Relaxed point defects in BSe (R-3m)

Each is one defect in a periodic cell, named by the atoms that it adds and removes. Nearby atoms may have rearranged, and its site needn't be the most stable one. Unless it was free, the lattice is the bulk crystal's, which may come from another functional.

One interstitial Se atom (24 B and 25 Se atoms, charge -1, atomic moments summing to 0.7 μB), relaxed in r2SCAN+rVV10:
49
Lattice="-4.8827 -8.4572 0 -6.5103 -1.8794 7.0778 -6.5103 1.8794 -7.0778" pbc="T T T"
B -8.092 -0.934 -6.2
B -11.309 -6.549 -6.122
B -9.722 -3.797 -6.148
Se -8.084 -2.822 -5.322
Se -6.456 0.005 -5.285
Se -9.678 -5.643 -5.207
Se -14.674 -6.539 -1.895
Se -11.366 -6.589 -1.821
Se -8.079 -6.591 -1.779
Se -6.441 -3.76 -1.775
Se -13.012 -3.73 -1.815
Se -9.733 -3.744 -1.802
Se -11.388 -0.901 -1.78
Se -8.093 -0.915 -1.804
Se -4.841 -0.93 -1.672
B -13.044 -5.634 -0.979
B -9.749 0.072 -0.954
B -9.738 -5.634 -0.906
B -6.456 -5.637 -0.865
B -11.376 -2.79 -0.901
B -8.096 -2.795 -0.899
B -4.84 -2.834 -0.799
B -6.514 0.042 -0.826
B -3.192 0.026 -0.792
B -14.629 -8.366 0.711
B -13.047 -5.65 0.679
B -11.387 -8.426 0.84
B -9.768 -5.63 0.767
B -6.446 -5.647 0.801
B -11.382 -2.79 0.77
B -8.117 -2.771 0.773
B -8.106 -8.427 0.882
B -4.864 -2.81 0.874
Se -11.459 -4.712 1.59
Se -8.12 -4.675 1.647
Se -9.751 -1.762 1.603
Se -13.028 -7.464 1.687
Se -9.765 -7.47 1.754
Se -6.477 -7.473 1.794
Se -4.869 -4.69 1.782
Se -3.228 -1.86 1.776
Se -6.517 -1.845 1.753
Se -9.734 -3.744 3.527
Se -11.325 -8.478 5.366
Se -9.716 -5.723 5.449
Se -8.011 -2.772 5.464
B -9.724 -7.576 6.343
B -8.087 -4.693 6.284
B -6.424 -1.834 6.376

One interstitial Se atom (24 B and 25 Se atoms, charge -3, atomic moments summing to 0.5 μB), loosely relaxed in r2SCAN+rVV10:
49
Lattice="-4.8827 -8.4572 0 -6.5103 -1.8794 7.0778 -6.5103 1.8794 -7.0778" pbc="T T T"
B -9.777 -3.731 -6.482
B -11.35 -6.648 -6.418
B -8.146 -0.92 -6.319
Se -9.782 -5.566 -5.546
Se -8.255 -2.806 -5.495
Se -6.463 -0.026 -5.4
Se -14.681 -6.525 -2.069
Se -11.419 -0.87 -2.056
Se -13.061 -3.724 -1.795
Se -8.125 -0.918 -1.817
Se -4.904 -0.899 -1.751
Se -8.082 -6.612 -1.742
Se -9.764 -3.782 -1.689
Se -11.335 -6.477 -1.615
Se -6.617 -3.783 -1.497
B -9.883 0.123 -1.179
B -6.434 -5.728 -0.835
B -9.614 -5.636 -0.769
B -4.91 -2.796 -0.834
B -3.23 -0.005 -0.848
B -6.534 0.06 -0.844
B -8.234 -2.748 -0.746
B -11.434 -3.624 -0.523
B -12.252 -5.083 -0.383
B -14.719 -8.308 0.487
B -8.12 -8.453 0.835
B -11.407 -8.416 0.827
B -6.333 -5.784 0.814
B -4.91 -2.793 0.84
B -9.468 -5.587 0.922
B -11.274 -2.786 0.889
B -8.241 -2.665 0.905
B -12.992 -5.571 1.033
Se -13.171 -7.527 1.541
Se -4.792 -4.713 1.645
Se -9.811 -1.521 1.562
Se -6.39 -7.627 1.704
Se -3.246 -1.867 1.74
Se -9.755 -7.464 1.774
Se -7.759 -4.87 1.802
Se -6.547 -1.82 1.764
Se -10.35 -4.12 2.118
Se -12.148 -5.244 2.871
Se -11.427 -8.434 5.159
Se -8.161 -2.817 5.239
Se -9.801 -5.589 5.274
B -9.731 -7.538 6.002
B -6.445 -1.906 6.047
B -8.133 -4.668 6.162

B in place of one Se atom (25 B and 23 Se atoms, charge -1), loosely relaxed in r2SCAN+rVV10:
48
Lattice="-4.8827 -8.4572 0 -6.5103 -1.8794 7.0778 -6.5103 1.8794 -7.0778" pbc="T T T"
B -11.393 -6.577 -6.255
B -9.761 -3.758 -6.255
B -8.126 -0.944 -6.257
Se -9.773 -5.634 -5.33
Se -8.133 -2.818 -5.346
Se -6.508 0.013 -5.327
Se -8.174 -6.592 -1.753
Se -12.979 -3.802 -1.758
Se -9.786 -3.791 -1.759
Se -6.511 -3.766 -1.764
Se -11.381 -0.948 -1.778
Se -8.124 -0.912 -1.762
Se -4.891 -0.899 -1.765
Se -14.598 -6.589 -1.745
B -11.38 -6.59 -1.175
B -12.844 -5.738 -0.88
B -9.933 -5.724 -0.878
B -6.534 -5.648 -0.851
B -11.387 -2.825 -0.85
B -8.152 -2.809 -0.862
B -4.889 -2.788 -0.859
B -9.757 0.002 -0.851
B -6.516 0.185 -0.885
B -3.257 0 -0.85
B -14.639 -8.451 0.832
B -8.138 -8.455 0.834
B -11.398 -8.43 0.813
B -12.991 -5.652 0.819
B -9.784 -5.647 0.819
B -6.514 -5.636 0.828
B -11.388 -2.825 0.834
B -8.136 -2.817 0.816
B -4.888 -2.815 0.82
Se -8.149 -4.691 1.734
Se -4.885 -4.691 1.744
Se -9.766 -1.869 1.743
Se -6.515 -1.861 1.729
Se -3.252 -1.882 1.734
Se -13.025 -7.509 1.781
Se -9.77 -7.513 1.768
Se -6.507 -7.511 1.752
Se -11.395 -4.692 1.779
Se -11.39 -8.467 5.308
Se -9.759 -5.64 5.316
Se -8.122 -2.833 5.309
B -9.742 -7.525 6.222
B -8.106 -4.719 6.221
B -6.5 -1.884 6.222

B in place of one Se atom (25 B and 23 Se atoms, charge -3), loosely relaxed in r2SCAN+rVV10:
48
Lattice="-4.8827 -8.4572 0 -6.5103 -1.8794 7.0778 -6.5103 1.8794 -7.0778" pbc="T T T"
B -9.743 -3.773 -6.262
B -11.396 -6.575 -6.242
B -8.149 -0.947 -6.23
Se -9.763 -5.634 -5.324
Se -8.184 -2.778 -5.293
Se -6.512 0.013 -5.316
Se -14.591 -6.606 -1.765
Se -8.172 -6.587 -1.764
Se -9.771 -3.79 -1.769
Se -6.511 -3.766 -1.756
Se -11.383 -0.95 -1.76
Se -8.106 -0.941 -1.768
Se -4.898 -0.93 -1.772
Se -12.994 -3.796 -1.748
B -11.382 -6.576 -1.21
B -11.401 -8.213 -0.898
B -12.834 -5.75 -0.871
B -9.962 -5.733 -0.879
B -6.546 -5.654 -0.851
B -11.384 -2.836 -0.851
B -8.162 -2.801 -0.852
B -9.733 -0.001 -0.856
B -4.879 -2.782 -0.848
B -3.275 0.009 -0.848
B -14.643 -8.462 0.825
B -8.148 -8.444 0.831
B -11.393 -8.34 0.761
B -12.971 -5.677 0.794
B -9.822 -5.672 0.783
B -6.526 -5.63 0.826
B -11.388 -2.819 0.829
B -8.106 -2.832 0.831
B -4.894 -2.82 0.829
Se -13.018 -7.506 1.738
Se -9.779 -7.498 1.728
Se -11.397 -4.696 1.739
Se -4.872 -4.703 1.719
Se -9.757 -1.875 1.734
Se -3.266 -1.858 1.74
Se -6.512 -7.503 1.756
Se -8.108 -4.665 1.774
Se -6.51 -1.929 1.778
Se -11.383 -8.463 5.326
Se -9.749 -5.648 5.33
Se -8.137 -2.828 5.341
B -9.709 -7.561 6.222
B -8.11 -4.718 6.244
B -6.5 -1.883 6.233

B in place of one Se atom (25 B and 23 Se atoms, charge -2, atomic moments summing to 0.5 μB), relaxed in r2SCAN+rVV10:
48
Lattice="-4.8827 -8.4572 0 -6.5103 -1.8794 7.0778 -6.5103 1.8794 -7.0778" pbc="T T T"
B -11.394 -6.574 -6.25
B -9.75 -3.765 -6.257
B -8.141 -0.944 -6.246
Se -9.768 -5.633 -5.322
Se -8.148 -2.802 -5.32
Se -6.515 0.013 -5.325
Se -14.586 -6.595 -1.755
Se -8.177 -6.583 -1.754
Se -9.774 -3.794 -1.765
Se -6.511 -3.764 -1.756
Se -11.381 -0.948 -1.752
Se -8.109 -0.925 -1.77
Se -4.9 -0.921 -1.756
Se -12.991 -3.804 -1.746
B -11.379 -6.589 -1.194
B -12.837 -5.744 -0.87
B -9.948 -5.728 -0.876
B -6.539 -5.651 -0.854
B -11.385 -2.834 -0.855
B -8.16 -2.803 -0.86
B -4.879 -2.794 -0.855
B -9.74 0.001 -0.855
B -3.268 0.007 -0.853
B -6.517 0.209 -0.884
B -14.644 -8.459 0.826
B -8.143 -8.453 0.828
B -11.39 -8.41 0.791
B -12.99 -5.655 0.807
B -9.797 -5.654 0.8
B -6.521 -5.628 0.824
B -11.389 -2.816 0.827
B -8.125 -2.823 0.821
B -4.888 -2.816 0.822
Se -13.023 -7.51 1.749
Se -9.77 -7.506 1.75
Se -6.513 -7.504 1.749
Se -4.878 -4.695 1.73
Se -9.763 -1.873 1.745
Se -6.513 -1.883 1.746
Se -3.261 -1.869 1.745
Se -11.395 -4.684 1.756
Se -8.138 -4.68 1.752
Se -11.384 -8.461 5.321
Se -9.75 -5.651 5.322
Se -8.136 -2.831 5.32
B -9.722 -7.544 6.223
B -8.109 -4.715 6.23
B -6.507 -1.883 6.225

Se in place of one B atom (23 B and 25 Se atoms, charge +1), loosely relaxed in r2SCAN+rVV10:
48
Lattice="-4.8827 -8.4572 0 -6.5103 -1.8794 7.0778 -6.5103 1.8794 -7.0778" pbc="T T T"
Se -11.472 -6.605 -6.251
B -9.777 -3.765 -6.282
B -8.079 -0.989 -6.143
Se -9.625 -5.514 -5.254
Se -8.173 -2.877 -5.331
Se -6.49 -0.548 -4.916
Se -14.636 -6.579 -1.774
Se -11.386 -6.585 -1.789
Se -8.123 -6.574 -1.801
Se -6.507 -3.72 -1.767
Se -11.363 -0.964 -1.782
Se -8.145 -0.935 -1.773
Se -4.855 -0.938 -1.76
Se -13.005 -3.762 -1.727
Se -9.779 -3.751 -1.731
B -9.756 -5.651 -0.872
B -6.522 -5.598 -0.885
B -6.508 0.003 -0.87
B -13.006 -5.649 -0.839
B -11.416 -2.829 -0.764
B -8.149 -2.793 -0.845
B -4.864 -2.8 -0.831
B -9.762 0.019 -0.848
B -3.245 0.028 -0.849
B -14.625 -8.465 0.835
B -11.396 -8.479 0.809
B -8.17 -8.457 0.835
B -13.006 -5.668 0.841
B -9.746 -5.686 0.801
B -6.547 -5.545 0.799
B -8.162 -2.77 0.832
B -4.864 -2.8 0.847
B -11.411 -2.889 0.929
Se -9.786 -7.543 1.732
Se -11.329 -4.791 1.743
Se -4.886 -4.683 1.736
Se -8.173 -4.635 1.719
Se -13.006 -7.534 1.751
Se -9.783 -1.855 1.782
Se -6.512 -1.866 1.751
Se -3.227 -1.857 1.78
Se -6.773 -7.281 1.882
Se -11.394 -8.343 5.159
Se -8.149 -2.838 5.281
Se -9.715 -5.609 5.358
B -6.508 -1.773 5.894
B -9.757 -7.509 6.194
B -8.08 -4.696 6.318

Se in place of one B atom (23 B and 25 Se atoms, charge -1), loosely relaxed in r2SCAN+rVV10:
48
Lattice="-4.8827 -8.4572 0 -6.5103 -1.8794 7.0778 -6.5103 1.8794 -7.0778" pbc="T T T"
Se -11.444 -6.663 -6.589
B -9.806 -3.803 -6.306
B -8.068 -0.974 -6.089
Se -9.772 -5.624 -5.39
Se -8.205 -2.905 -5.354
Se -6.504 -0.521 -4.832
Se -11.259 -1.018 -2.004
Se -14.634 -6.579 -1.798
Se -11.367 -6.581 -1.782
Se -8.106 -0.936 -1.807
Se -8.097 -6.586 -1.741
Se -9.766 -3.769 -1.715
Se -13.003 -3.735 -1.715
Se -6.49 -3.749 -1.691
Se -4.809 -0.926 -1.682
B -13.006 -5.638 -0.857
B -9.762 -0.005 -0.919
B -6.504 0.002 -0.865
B -9.741 -5.657 -0.838
B -6.494 -5.656 -0.788
B -11.418 -2.785 -0.78
B -8.144 -2.779 -0.84
B -4.846 -2.8 -0.783
B -3.177 0.048 -0.735
B -14.68 -8.464 0.769
B -11.42 -8.464 0.807
B -13.025 -5.656 0.822
B -9.755 -5.683 0.827
B -8.19 -2.754 0.828
B -6.551 -5.654 0.922
B -11.464 -2.828 0.932
B -4.85 -2.807 0.891
B -8.088 -8.395 0.97
Se -9.833 -7.55 1.732
Se -13.063 -7.531 1.692
Se -11.348 -4.768 1.723
Se -8.176 -4.602 1.717
Se -6.531 -1.86 1.745
Se -4.878 -4.706 1.751
Se -3.225 -1.857 1.821
Se -9.802 -1.828 1.752
Se -6.917 -7.219 2.216
Se -11.385 -8.293 5.078
Se -8.144 -2.832 5.245
Se -9.698 -5.59 5.387
B -6.377 -1.794 5.676
B -9.768 -7.511 6.17
B -8.058 -4.665 6.356

Se in place of one B atom (23 B and 25 Se atoms, charge -3), loosely relaxed in r2SCAN+rVV10:
48
Lattice="-4.8827 -8.4572 0 -6.5103 -1.8794 7.0778 -6.5103 1.8794 -7.0778" pbc="T T T"
Se -6.536 1.362 -6.678
B -9.774 -3.846 -6.202
B -8.023 -0.892 -6.12
Se -8.209 -2.84 -5.371
Se -9.569 -5.48 -5.033
Se -6.488 -0.557 -4.722
Se -11.264 -0.99 -2.037
Se -11.389 -6.563 -1.776
Se -8.108 -6.581 -1.787
Se -14.657 -6.558 -1.745
Se -9.779 -3.755 -1.708
Se -13.009 -3.719 -1.704
Se -6.521 -3.733 -1.707
Se -8.162 -0.909 -1.742
Se -4.847 -0.938 -1.724
B -9.74 -5.635 -0.861
B -6.507 0.008 -0.868
B -3.167 0.014 -0.853
B -13.016 -5.612 -0.819
B -6.501 -5.65 -0.827
B -8.167 -2.776 -0.824
B -4.859 -2.813 -0.802
B -9.837 0.035 -0.838
B -11.486 -2.7 -0.746
B -11.388 -8.434 0.799
B -8.021 -8.417 0.849
B -9.743 -5.683 0.804
B -8.205 -2.745 0.846
B -14.761 -8.394 0.866
B -6.53 -5.652 0.87
B -13.02 -5.644 0.859
B -4.852 -2.799 0.871
B -11.496 -2.729 0.959
Se -9.746 -7.551 1.672
Se -13.015 -7.536 1.698
Se -11.32 -4.781 1.731
Se -4.89 -4.689 1.742
Se -8.156 -4.621 1.699
Se -6.518 -1.836 1.737
Se -9.81 -1.801 1.765
Se -3.201 -1.831 1.764
Se -6.763 -7.288 2.035
Se -8.248 -2.873 5.024
Se -11.391 -8.348 5.157
Se -9.75 -5.665 5.413
B -6.516 -1.923 5.652
B -9.799 -7.559 6.271
B -8.011 -4.563 6.341

Se in place of one B atom (23 B and 25 Se atoms, charge -2, atomic moments summing to 0.6 μB), loosely relaxed in r2SCAN+rVV10:
48
Lattice="-4.8827 -8.4572 0 -6.5103 -1.8794 7.0778 -6.5103 1.8794 -7.0778" pbc="T T T"
Se -6.519 1.538 -6.612
B -9.789 -3.826 -6.245
B -8.048 -0.942 -6.107
Se -8.208 -2.871 -5.36
Se -9.652 -5.538 -5.176
Se -6.501 -0.551 -4.781
Se -11.265 -0.999 -2.024
Se -14.65 -6.567 -1.772
Se -11.38 -6.571 -1.783
Se -8.103 -6.577 -1.767
Se -8.136 -0.918 -1.777
Se -9.774 -3.757 -1.713
Se -13.006 -3.731 -1.718
Se -6.505 -3.74 -1.702
Se -4.83 -0.932 -1.709
B -9.743 -5.644 -0.854
B -9.803 0.017 -0.875
B -6.506 0.007 -0.868
B -13.012 -5.626 -0.838
B -6.499 -5.649 -0.806
B -8.155 -2.773 -0.833
B -4.856 -2.802 -0.793
B -11.444 -2.75 -0.773
B -3.17 0.031 -0.805
B -14.717 -8.422 0.823
B -11.401 -8.446 0.802
B -13.023 -5.651 0.841
B -9.748 -5.679 0.811
B -8.199 -2.747 0.837
B -8.052 -8.401 0.899
B -6.542 -5.649 0.895
B -11.479 -2.781 0.94
B -4.853 -2.802 0.882
Se -13.031 -7.531 1.697
Se -9.785 -7.544 1.7
Se -11.335 -4.776 1.725
Se -4.885 -4.695 1.748
Se -8.168 -4.61 1.71
Se -6.526 -1.844 1.739
Se -9.808 -1.814 1.756
Se -3.212 -1.838 1.784
Se -6.844 -7.248 2.118
Se -11.392 -8.325 5.132
Se -8.2 -2.861 5.123
Se -9.721 -5.626 5.409
B -6.462 -1.86 5.681
B -9.784 -7.538 6.23
B -8.05 -4.631 6.337

One interstitial Se atom (64 B and 65 Se atoms, charge +4), loosely relaxed in r2SCAN+rVV10:
129
Lattice="-13.0206 0 0 -6.5103 -11.2762 0 -6.5103 -3.7587 14.1556" pbc="T T T"
B -16.277 -11.512 0.902
B -17.906 -8.693 0.938
B -14.645 -8.69 0.935
B -11.396 -8.676 0.935
B -8.139 -8.68 0.937
B -13.025 -5.859 0.945
B -9.768 -5.852 0.926
B -6.513 -5.863 0.95
B -11.395 -3.039 0.922
B -8.14 -3.039 0.926
B -13.043 -0.247 0.928
B -6.484 -0.246 0.927
B -9.765 -11.501 1.01
B -16.278 -5.916 1.032
B -14.647 -3.069 1.012
B -4.886 -3.07 1.018
Se -17.911 -10.58 1.809
Se -14.642 -10.579 1.797
Se -13.022 -7.744 1.837
Se -9.769 -7.735 1.828
Se -6.513 -7.748 1.84
Se -11.393 -4.916 1.833
Se -8.145 -4.915 1.836
Se -9.767 -2.098 1.825
Se -11.403 -10.553 1.854
Se -8.129 -10.556 1.858
Se -16.277 -7.804 1.895
Se -14.644 -4.951 1.903
Se -4.894 -4.954 1.905
Se -13.012 -2.103 1.859
Se -6.522 -2.102 1.86
Se -3.257 -2.113 1.902
Se -9.764 -11.057 5.248
Se -19.531 -11.049 5.24
Se -16.275 -10.99 5.183
Se -13.02 -11.046 5.236
Se -11.403 -8.238 5.22
Se -8.128 -8.24 5.222
Se -13.03 -5.414 5.22
Se -9.765 -5.404 5.175
Se -6.502 -5.415 5.219
Se -14.65 -2.601 5.244
Se -11.399 -2.566 5.174
Se -8.129 -2.565 5.173
Se -4.877 -2.602 5.242
Se -17.91 -8.215 5.282
Se -14.641 -8.214 5.27
Se -16.275 -5.42 5.253
B -16.275 -12.878 6.046
B -17.907 -10.104 6.143
B -14.647 -10.1 6.141
B -11.394 -10.115 6.14
B -8.137 -10.117 6.142
B -12.999 -7.269 6.15
B -9.768 -7.293 6.066
B -11.395 -4.448 6.065
B -8.137 -4.447 6.061
B -13.017 -1.658 6.132
B -6.509 -1.654 6.128
B -16.275 -7.282 6.177
B -6.538 -7.271 6.151
B -14.648 -4.478 6.155
B -4.882 -4.479 6.151
B -3.254 -1.665 6.151
B -16.277 -12.849 7.716
B -11.396 -4.39 7.742
B -8.142 -4.389 7.74
B -22.791 -12.93 7.844
B -19.532 -12.92 7.823
B -13.024 -12.918 7.82
B -21.16 -10.113 7.835
B -17.9 -10.111 7.838
B -14.656 -10.108 7.833
B -11.398 -10.111 7.832
B -9.769 -7.311 7.753
B -17.908 -4.475 7.839
B -14.652 -4.475 7.841
B -19.471 -7.324 7.857
B -16.28 -7.302 7.865
B -13.095 -7.328 7.851
Se -11.367 -6.293 8.6
Se -8.173 -6.292 8.599
Se -9.768 -3.42 8.583
Se -21.159 -11.994 8.747
Se -17.896 -11.989 8.717
Se -14.662 -11.985 8.711
Se -11.4 -11.99 8.746
Se -9.769 -9.154 8.732
Se -13.012 -3.529 8.734
Se -6.526 -3.527 8.729
Se -19.535 -9.179 8.756
Se -16.28 -9.18 8.763
Se -13.026 -9.179 8.757
Se -17.906 -6.352 8.776
Se -14.659 -6.354 8.778
Se -16.282 -3.538 8.756
Se -9.772 -5.644 10.614
Se -22.783 -13.372 12.471
Se -19.527 -13.373 12.477
Se -16.274 -13.399 12.5
Se -13.017 -13.373 12.476
Se -21.167 -10.563 12.517
Se -17.904 -10.558 12.485
Se -14.642 -10.562 12.487
Se -11.38 -10.568 12.522
Se -19.541 -7.747 12.5
Se -16.272 -7.738 12.477
Se -13.007 -7.748 12.504
Se -17.894 -4.922 12.456
Se -14.647 -4.924 12.458
Se -11.36 -4.985 12.635
Se -8.164 -4.983 12.629
Se -9.764 -7.855 12.652
B -21.162 -12.441 13.396
B -17.902 -12.439 13.397
B -14.646 -12.442 13.4
B -11.386 -12.444 13.4
B -19.531 -9.632 13.41
B -16.273 -9.622 13.389
B -13.019 -9.634 13.413
B -17.901 -6.801 13.392
B -14.645 -6.802 13.394
B -16.273 -3.974 13.369
B -13.082 -3.951 13.377
B -6.44 -3.95 13.383
B -9.765 -9.704 13.517
B -11.391 -6.887 13.494
B -8.136 -6.885 13.491
B -9.762 -3.966 13.478

One interstitial Se atom (64 B and 65 Se atoms, charge +3, atomic moments summing to 0.6 μB), loosely relaxed in r2SCAN+rVV10:
129
Lattice="-13.0206 0 0 -6.5103 -11.2762 0 -6.5103 -3.7587 14.1556" pbc="T T T"
B -16.242 -11.294 0.914
B -12.975 -11.302 0.932
B -17.874 -8.472 0.928
B -14.615 -8.473 0.915
B -11.365 -8.468 0.922
B -8.11 -8.467 0.93
B -12.992 -5.651 0.925
B -6.485 -5.651 0.927
B -9.74 -5.648 0.909
B -11.364 -2.831 0.925
B -8.112 -2.832 0.918
B -19.489 -11.286 0.978
B -9.729 -11.276 1.015
B -16.246 -5.661 0.977
B -14.605 -2.84 1.018
B -4.865 -2.846 1.018
Se -14.615 -10.354 1.82
Se -12.993 -7.532 1.829
Se -9.741 -7.524 1.83
Se -6.484 -7.529 1.834
Se -11.363 -4.712 1.832
Se -8.116 -4.711 1.83
Se -9.737 -1.892 1.83
Se -17.851 -10.344 1.853
Se -11.378 -10.339 1.863
Se -8.094 -10.332 1.883
Se -16.243 -7.556 1.853
Se -14.613 -4.734 1.882
Se -4.863 -4.737 1.886
Se -12.972 -1.889 1.885
Se -6.501 -1.888 1.867
Se -3.227 -1.894 1.907
Se -19.56 -11.261 5.248
Se -13.048 -11.263 5.244
Se -9.791 -11.269 5.247
Se -16.31 -11.237 5.226
Se -11.438 -8.46 5.196
Se -8.155 -8.455 5.215
Se -14.702 -8.449 5.226
Se -16.306 -5.625 5.248
Se -13.072 -5.628 5.192
Se -9.795 -5.623 5.172
Se -6.521 -5.629 5.212
Se -14.679 -2.804 5.246
Se -11.429 -2.782 5.194
Se -8.159 -2.781 5.194
Se -4.905 -2.806 5.249
Se -17.938 -8.438 5.257
B -14.679 -10.321 6.15
B -11.422 -10.326 6.148
B -13.064 -7.507 6.099
B -9.803 -7.517 6.063
B -6.557 -7.492 6.146
B -11.438 -4.676 6.057
B -8.158 -4.671 6.062
B -9.796 -1.856 6.101
B -17.938 -10.319 6.163
B -8.167 -10.325 6.156
B -16.312 -7.5 6.164
B -14.678 -4.686 6.153
B -4.91 -4.685 6.16
B -13.05 -1.865 6.152
B -6.537 -1.866 6.152
B -3.282 -1.868 6.169
B -9.822 -7.536 7.743
B -11.458 -4.666 7.736
B -8.153 -4.648 7.741
B -19.561 -13.14 7.836
B -16.31 -13.064 7.787
B -13.055 -13.139 7.836
B -21.19 -10.325 7.841
B -17.931 -10.318 7.849
B -14.688 -10.319 7.837
B -11.431 -10.325 7.834
B -19.507 -7.538 7.839
B -16.311 -7.512 7.85
B -13.122 -7.54 7.784
B -17.936 -4.688 7.843
B -14.684 -4.69 7.836
B -22.818 -13.145 7.853
Se -11.459 -6.573 8.569
Se -8.207 -6.542 8.595
Se -9.806 -3.718 8.568
Se -14.686 -12.198 8.745
Se -13.061 -9.384 8.742
Se -9.803 -9.367 8.74
Se -13.042 -3.754 8.74
Se -6.561 -3.751 8.746
Se -21.187 -12.202 8.766
Se -17.933 -12.2 8.751
Se -11.43 -12.201 8.762
Se -19.567 -9.386 8.769
Se -16.308 -9.385 8.769
Se -17.938 -6.566 8.771
Se -14.685 -6.571 8.752
Se -16.309 -3.752 8.767
Se -9.78 -5.634 10.62
Se -22.755 -13.167 12.465
Se -19.497 -13.165 12.465
Se -16.239 -13.185 12.493
Se -12.982 -13.168 12.491
Se -21.131 -10.351 12.482
Se -14.612 -10.35 12.472
Se -11.357 -10.354 12.488
Se -17.876 -10.349 12.468
Se -19.511 -7.521 12.493
Se -16.244 -7.524 12.467
Se -12.971 -7.525 12.488
Se -17.869 -4.704 12.481
Se -14.616 -4.71 12.463
Se -11.326 -4.734 12.646
Se -9.728 -7.558 12.664
Se -8.073 -4.703 12.661
B -21.133 -12.233 13.385
B -17.873 -12.227 13.392
B -14.611 -12.227 13.4
B -11.355 -12.233 13.397
B -9.733 -9.487 13.447
B -19.502 -9.412 13.397
B -16.245 -9.407 13.381
B -12.988 -9.413 13.399
B -17.87 -6.585 13.397
B -14.617 -6.587 13.391
B -16.243 -3.763 13.384
B -13.049 -3.736 13.394
B -6.412 -3.736 13.449
B -11.38 -6.63 13.495
B -8.075 -6.609 13.495
B -9.708 -3.739 13.491

One B vacancy (63 B and 64 Se atoms, charge -1), relaxed in r2SCAN+rVV10:
127
Lattice="-13.0206 0 0 -6.5103 -11.2762 0 -6.5103 -3.7587 14.1556" pbc="T T T"
B -14.643 -2.765 0.704
B -11.399 -2.772 0.711
B -13.023 -11.243 0.836
B -16.248 -5.596 0.845
B -13.022 -5.605 0.813
B -9.792 -5.6 0.844
B -8.153 -2.806 0.831
B -4.873 -2.808 0.828
B -16.294 -11.214 0.893
B -9.753 -11.216 0.879
B -14.646 -8.434 0.871
B -11.396 -8.434 0.869
B -6.51 -5.651 0.883
B -17.851 -8.466 0.981
B -8.186 -8.47 0.974
Se -13.024 -1.522 1.17
Se -14.607 -4.596 1.713
Se -11.434 -4.604 1.706
Se -9.795 -1.865 1.725
Se -6.513 -1.866 1.736
Se -3.231 -1.866 1.717
Se -14.622 -10.332 1.767
Se -11.419 -10.333 1.759
Se -13.022 -7.476 1.762
Se -6.512 -7.51 1.833
Se -16.23 -7.438 1.811
Se -9.811 -7.442 1.808
Se -8.15 -4.676 1.764
Se -4.873 -4.676 1.766
Se -17.789 -10.265 1.915
Se -8.246 -10.274 1.886
Se -19.529 -11.278 5.304
Se -16.269 -11.279 5.313
Se -13.018 -11.276 5.317
Se -9.768 -11.278 5.312
Se -17.901 -8.453 5.311
Se -14.645 -8.459 5.316
Se -11.392 -8.458 5.316
Se -8.135 -8.453 5.311
Se -16.272 -5.636 5.317
Se -13.019 -5.638 5.317
Se -9.764 -5.636 5.318
Se -6.507 -5.636 5.32
Se -14.645 -2.815 5.318
Se -11.392 -2.815 5.319
Se -8.135 -2.817 5.32
Se -4.88 -2.818 5.32
B -17.902 -10.337 6.226
B -14.647 -10.339 6.238
B -11.392 -10.338 6.238
B -8.137 -10.337 6.226
B -16.275 -7.518 6.235
B -13.02 -7.52 6.237
B -9.764 -7.518 6.235
B -6.509 -7.518 6.237
B -14.647 -4.696 6.237
B -11.393 -4.696 6.237
B -8.136 -4.697 6.239
B -4.88 -4.697 6.238
B -13.02 -1.873 6.239
B -9.763 -1.875 6.24
B -6.509 -1.877 6.24
B -3.255 -1.875 6.239
B -22.788 -13.156 7.92
B -19.533 -13.154 7.918
B -16.277 -13.156 7.921
B -13.022 -13.156 7.92
B -21.162 -10.338 7.907
B -17.904 -10.339 7.908
B -14.648 -10.338 7.919
B -11.396 -10.339 7.919
B -19.532 -7.519 7.917
B -16.275 -7.519 7.916
B -13.022 -7.519 7.917
B -9.769 -7.52 7.915
B -17.904 -4.698 7.919
B -14.649 -4.699 7.917
B -11.396 -4.698 7.917
B -8.139 -4.699 7.919
Se -21.163 -12.214 8.837
Se -17.906 -12.215 8.837
Se -14.649 -12.217 8.843
Se -11.396 -12.218 8.843
Se -19.535 -9.401 8.829
Se -16.28 -9.399 8.835
Se -13.023 -9.398 8.841
Se -9.768 -9.4 8.835
Se -17.905 -6.579 8.836
Se -14.649 -6.579 8.837
Se -11.397 -6.579 8.836
Se -8.142 -6.58 8.836
Se -16.277 -3.759 8.84
Se -13.024 -3.758 8.839
Se -9.769 -3.76 8.839
Se -6.512 -3.759 8.84
Se -16.218 -7.565 12.323
Se -9.821 -7.573 12.323
Se -19.528 -7.549 12.311
Se -22.798 -13.155 12.444
Se -16.26 -13.152 12.439
Se -19.529 -13.146 12.409
Se -11.421 -10.408 12.448
Se -21.168 -10.35 12.393
Se -17.893 -10.349 12.395
Se -13.02 -7.543 12.406
Se -17.876 -4.723 12.381
Se -14.651 -4.692 12.406
Se -11.39 -4.695 12.398
Se -8.165 -4.731 12.367
Se -14.62 -10.399 12.455
Se -13.02 -13.338 12.744
B -17.844 -6.628 13.197
B -8.197 -6.633 13.191
B -21.16 -12.213 13.344
B -17.9 -12.212 13.342
B -19.532 -9.399 13.287
B -16.265 -9.41 13.318
B -9.779 -9.415 13.317
B -14.644 -6.585 13.304
B -11.397 -6.587 13.301
B -13.02 -3.752 13.316
B -9.771 -3.752 13.349
B -13.019 -9.42 13.358
B -16.271 -3.75 13.362
B -14.663 -12.253 13.455
B -11.377 -12.259 13.46
B -6.517 -4.102 13.452
